Relaxed structures: P63/mmc Mg(0001) on Im-3 IrSb3(110)

15 cells of Mg(0001) on 2 of IrSb3(110), with [4-510] along [1-1-1]; the film is strained by −1.4% and −3.4% in the plane and +1.2% along its normal. The learned potential PET-MAD placed the film on the substrate, for up to three pairs of terminations. DFT then relaxed up to 6 Å on each side of the interface, with the rest of the substrate held and the rest of the film rigid, and the same atoms of each slab alone.

The interface (Ir32Mg75Sb96), relaxed in r2SCAN+rVV10:
203
Lattice="8.0458 0 0 2.682 15.1714 0 0 0 51.2" pbc="T T F"
Ir 3.998 0.118 6.648
Ir 9.362 7.703 6.648
Sb 2.631 2.128 7.27
Sb 4.612 4.264 7.335
Sb 7.995 9.713 7.27
Sb 9.976 11.849 7.335
Sb 8.11 5.656 7.428
Sb 5.428 13.242 7.428
Sb 6.89 2.585 8.626
Sb 4.208 10.17 8.626
Sb 5.437 0.147 8.665
Sb 2.755 7.733 8.665
Sb 6.43 6.848 9.477
Sb 3.748 14.434 9.477
Ir 1.307 1.918 9.559
Sb 1.706 4.518 9.605
Ir 4.064 5.663 9.578
Ir 6.671 9.504 9.559
Sb 7.069 12.104 9.605
Ir 9.428 13.248 9.578
Sb 3.612 1.348 10.663
Sb 5.259 3.674 10.735
Sb 8.975 8.934 10.663
Sb 2.577 11.26 10.735
Sb 8.093 5.654 11.635
Sb 5.412 13.24 11.635
Sb 8.085 1.798 11.881
Sb 3.682 6.95 11.881
Sb 5.403 9.383 11.881
Sb 9.046 14.536 11.881
Ir 4.023 0 12.888
Ir 6.705 3.793 12.888
Ir 1.341 7.586 12.888
Ir 4.023 11.378 12.888
Sb 1.682 0.636 13.894
Sb 5.325 5.788 13.894
Sb 7.046 8.221 13.894
Sb 2.643 13.374 13.894
Sb 5.325 1.924 14.112
Sb 2.643 9.509 14.112
Sb 8.085 3.919 15.119
Sb 1.682 6.243 15.119
Sb 5.403 11.505 15.119
Sb 7.046 13.829 15.119
Sb 3.682 3.086 16.125
Sb 9.046 10.671 16.125
Sb 7.046 0.707 16.22
Ir 1.341 1.896 16.172
Ir 4.023 5.689 16.172
Sb 4.364 8.293 16.22
Ir 6.705 9.482 16.172
Ir 9.387 13.275 16.172
Sb 6.364 5.136 17.226
Sb 8.007 7.46 17.226
Sb 3.682 12.721 17.226
Sb 5.325 15.045 17.226
Sb 5.403 1.869 18.232
Sb 2.721 9.455 18.232
Sb 1 3.157 18.451
Sb 2.721 5.591 18.451
Sb 6.364 10.743 18.451
Sb 8.085 13.176 18.451
Ir 4.023 0 19.457
Ir 6.705 3.793 19.457
Ir 1.341 7.586 19.457
Ir 4.023 11.378 19.457
Sb 2.643 1.995 20.463
Sb 4.364 4.429 20.463
Sb 8.007 9.581 20.463
Sb 9.728 12.014 20.463
Sb 8.007 5.717 20.682
Sb 5.325 13.302 20.682
Sb 5.403 0.126 21.688
Sb 7.046 2.45 21.688
Sb 2.721 7.712 21.688
Sb 4.364 10.036 21.688
Ir 1.341 1.896 22.742
Ir 4.023 5.689 22.742
Sb 6.364 6.879 22.694
Ir 6.705 9.482 22.742
Ir 9.387 13.275 22.742
Sb 3.682 14.464 22.694
Sb 1.682 4.5 22.789
Sb 7.046 12.086 22.789
Sb 3.682 1.343 23.795
Sb 5.325 3.667 23.795
Sb 9.046 8.928 23.795
Sb 2.643 11.252 23.795
Sb 8.085 5.662 24.802
Sb 5.403 13.248 24.802
Sb 8.085 1.798 25.02
Sb 3.682 6.95 25.02
Sb 5.403 9.383 25.02
Sb 9.046 14.536 25.02
Ir 4.023 0 26.026
Ir 6.705 3.793 26.026
Ir 1.341 7.586 26.026
Ir 4.023 11.378 26.026
Sb 1.672 0.61 27.03
Sb 5.339 5.795 27.017
Sb 7.043 8.21 27.019
Sb 2.643 13.378 27.05
Sb 2.631 9.519 27.246
Sb 5.307 1.933 27.274
Sb 8.128 3.884 28.225
Sb 1.72 6.222 28.243
Sb 5.428 11.493 28.247
Sb 7.08 13.816 28.247
Sb 3.619 3.141 29.241
Sb 9.032 10.696 29.235
Ir 1.335 1.864 29.28
Ir 4.062 5.716 29.28
Sb 4.343 8.336 29.347
Ir 6.71 9.471 29.271
Ir 9.404 13.275 29.33
Sb 7.003 0.723 29.41
Sb 6.403 5.012 30.277
Sb 8.014 7.453 30.303
Sb 5.381 15.056 30.316
Sb 3.711 12.617 30.386
Sb 5.165 1.863 31.425
Sb 2.62 9.496 31.447
Sb 6.512 10.523 31.688
Sb 8.154 13.114 31.711
Sb 1.166 2.719 31.794
Sb 3.237 5.947 31.787
Ir 6.843 3.607 32.446
Mg 8.51 5.673 32.443
Ir 4.189 11.258 32.657
Mg 5.459 13.539 32.758
Mg 8.178 8.529 33.244
Mg 2.429 13.047 33.446
Mg 5.533 5.69 33.544
Mg 7.623 1.09 33.652
Mg 2.644 1.198 33.759
Mg 2.732 4.195 34.009
Mg 5.302 9.134 33.983
Mg 2.695 7.213 34.207
Mg 7.701 11.515 34.193
Mg 7.822 14.663 34.231
Mg 5.23 2.673 34.336
Mg 2.477 10.159 34.333
Mg 7.855 4.005 34.717
Mg 4.745 11.984 35.308
Mg 6.693 7.079 36.183
Mg 10.469 14.177 36.406
Mg 5.33 15.012 36.559
Mg 3.23 2.944 36.697
Mg 3.865 6.058 36.736
Mg 9.455 8.211 36.712
Mg 7.068 10.087 36.748
Mg 0.4 1.987 36.822
Mg 5.558 0.996 36.869
Mg 1.045 5.185 36.917
Mg 4.232 9.139 36.852
Mg 10.002 11.266 36.934
Mg 7.562 13.075 36.853
Mg 6.09 4.093 36.984
Mg 7.289 0.65 39.426
Mg 2.103 1.662 39.426
Mg 4.964 2.673 39.426
Mg 7.825 3.685 39.426
Mg 2.64 4.696 39.426
Mg 5.501 5.707 39.426
Mg 8.361 6.719 39.426
Mg 3.176 7.73 39.426
Mg 6.037 8.742 39.426
Mg 8.898 9.753 39.426
Mg 3.713 10.765 39.426
Mg 6.573 11.776 39.426
Mg 9.434 12.787 39.426
Mg 4.249 13.799 39.426
Mg 7.11 14.81 39.426
Mg 2.689 0.004 42.048
Mg 5.55 1.015 42.048
Mg 0.365 2.027 42.048
Mg 3.226 3.038 42.048
Mg 6.086 4.05 42.048
Mg 0.901 5.061 42.048
Mg 3.762 6.072 42.048
Mg 6.623 7.084 42.048
Mg 1.438 8.095 42.048
Mg 4.298 9.107 42.048
Mg 7.159 10.118 42.048
Mg 1.974 11.129 42.048
Mg 4.835 12.141 42.048
Mg 7.696 13.152 42.048
Mg 2.51 14.164 42.048
Mg 7.289 0.651 44.695
Mg 2.104 1.663 44.695
Mg 4.965 2.674 44.695
Mg 7.825 3.686 44.695
Mg 2.64 4.697 44.695
Mg 5.501 5.709 44.695
Mg 8.362 6.72 44.695
Mg 3.177 7.731 44.695
Mg 6.037 8.743 44.695
Mg 8.898 9.754 44.695
Mg 3.713 10.766 44.695
Mg 6.574 11.777 44.695
Mg 9.434 12.789 44.695
Mg 4.249 13.8 44.695
Mg 7.11 14.811 44.695

The strained slab of P63/mmc Mg(0001) alone (Mg75), relaxed in r2SCAN+rVV10:
75
Lattice="8.0458 0 0 2.682 15.1714 0 0 0 24" pbc="T T F"
Mg 7.29 0.628 6.716
Mg 2.105 1.64 6.716
Mg 4.966 2.651 6.716
Mg 7.827 3.663 6.72
Mg 2.642 4.674 6.716
Mg 5.503 5.685 6.716
Mg 8.363 6.697 6.716
Mg 3.178 7.708 6.716
Mg 6.039 8.719 6.716
Mg 8.9 9.731 6.716
Mg 3.715 10.742 6.716
Mg 6.575 11.754 6.716
Mg 9.436 12.765 6.716
Mg 4.251 13.777 6.716
Mg 7.112 14.788 6.715
Mg 5.541 0.988 9.395
Mg 0.356 1.999 9.395
Mg 3.216 3.011 9.395
Mg 6.077 4.022 9.396
Mg 0.893 5.034 9.395
Mg 3.753 6.045 9.395
Mg 6.614 7.056 9.395
Mg 1.429 8.068 9.395
Mg 4.29 9.079 9.395
Mg 7.15 10.091 9.395
Mg 1.965 11.102 9.395
Mg 4.826 12.114 9.395
Mg 7.687 13.125 9.395
Mg 2.502 14.136 9.395
Mg 5.362 15.148 9.395
Mg 7.285 0.62 11.997
Mg 2.1 1.631 11.997
Mg 4.96 2.643 11.997
Mg 7.821 3.654 11.997
Mg 2.636 4.666 11.997
Mg 5.497 5.677 11.997
Mg 8.358 6.689 11.997
Mg 3.172 7.7 11.997
Mg 6.033 8.711 11.997
Mg 8.894 9.723 11.997
Mg 3.709 10.734 11.997
Mg 6.57 11.746 11.997
Mg 9.43 12.757 11.997
Mg 4.245 13.769 11.997
Mg 7.106 14.78 11.997
Mg 5.546 0.985 14.62
Mg 0.361 1.996 14.62
Mg 3.222 3.008 14.62
Mg 6.083 4.019 14.62
Mg 0.897 5.031 14.62
Mg 3.758 6.042 14.62
Mg 6.619 7.053 14.62
Mg 1.434 8.065 14.62
Mg 4.295 9.076 14.62
Mg 7.155 10.088 14.62
Mg 1.97 11.099 14.62
Mg 4.831 12.111 14.62
Mg 7.692 13.122 14.62
Mg 2.507 14.133 14.62
Mg 5.367 15.145 14.62
Mg 7.285 0.621 17.266
Mg 2.1 1.633 17.266
Mg 4.961 2.644 17.266
Mg 7.822 3.655 17.266
Mg 2.636 4.667 17.266
Mg 5.497 5.678 17.266
Mg 8.358 6.69 17.266
Mg 3.173 7.701 17.266
Mg 6.034 8.713 17.266
Mg 8.894 9.724 17.266
Mg 3.709 10.735 17.266
Mg 6.57 11.747 17.266
Mg 9.431 12.758 17.266
Mg 4.245 13.77 17.266
Mg 7.106 14.781 17.266
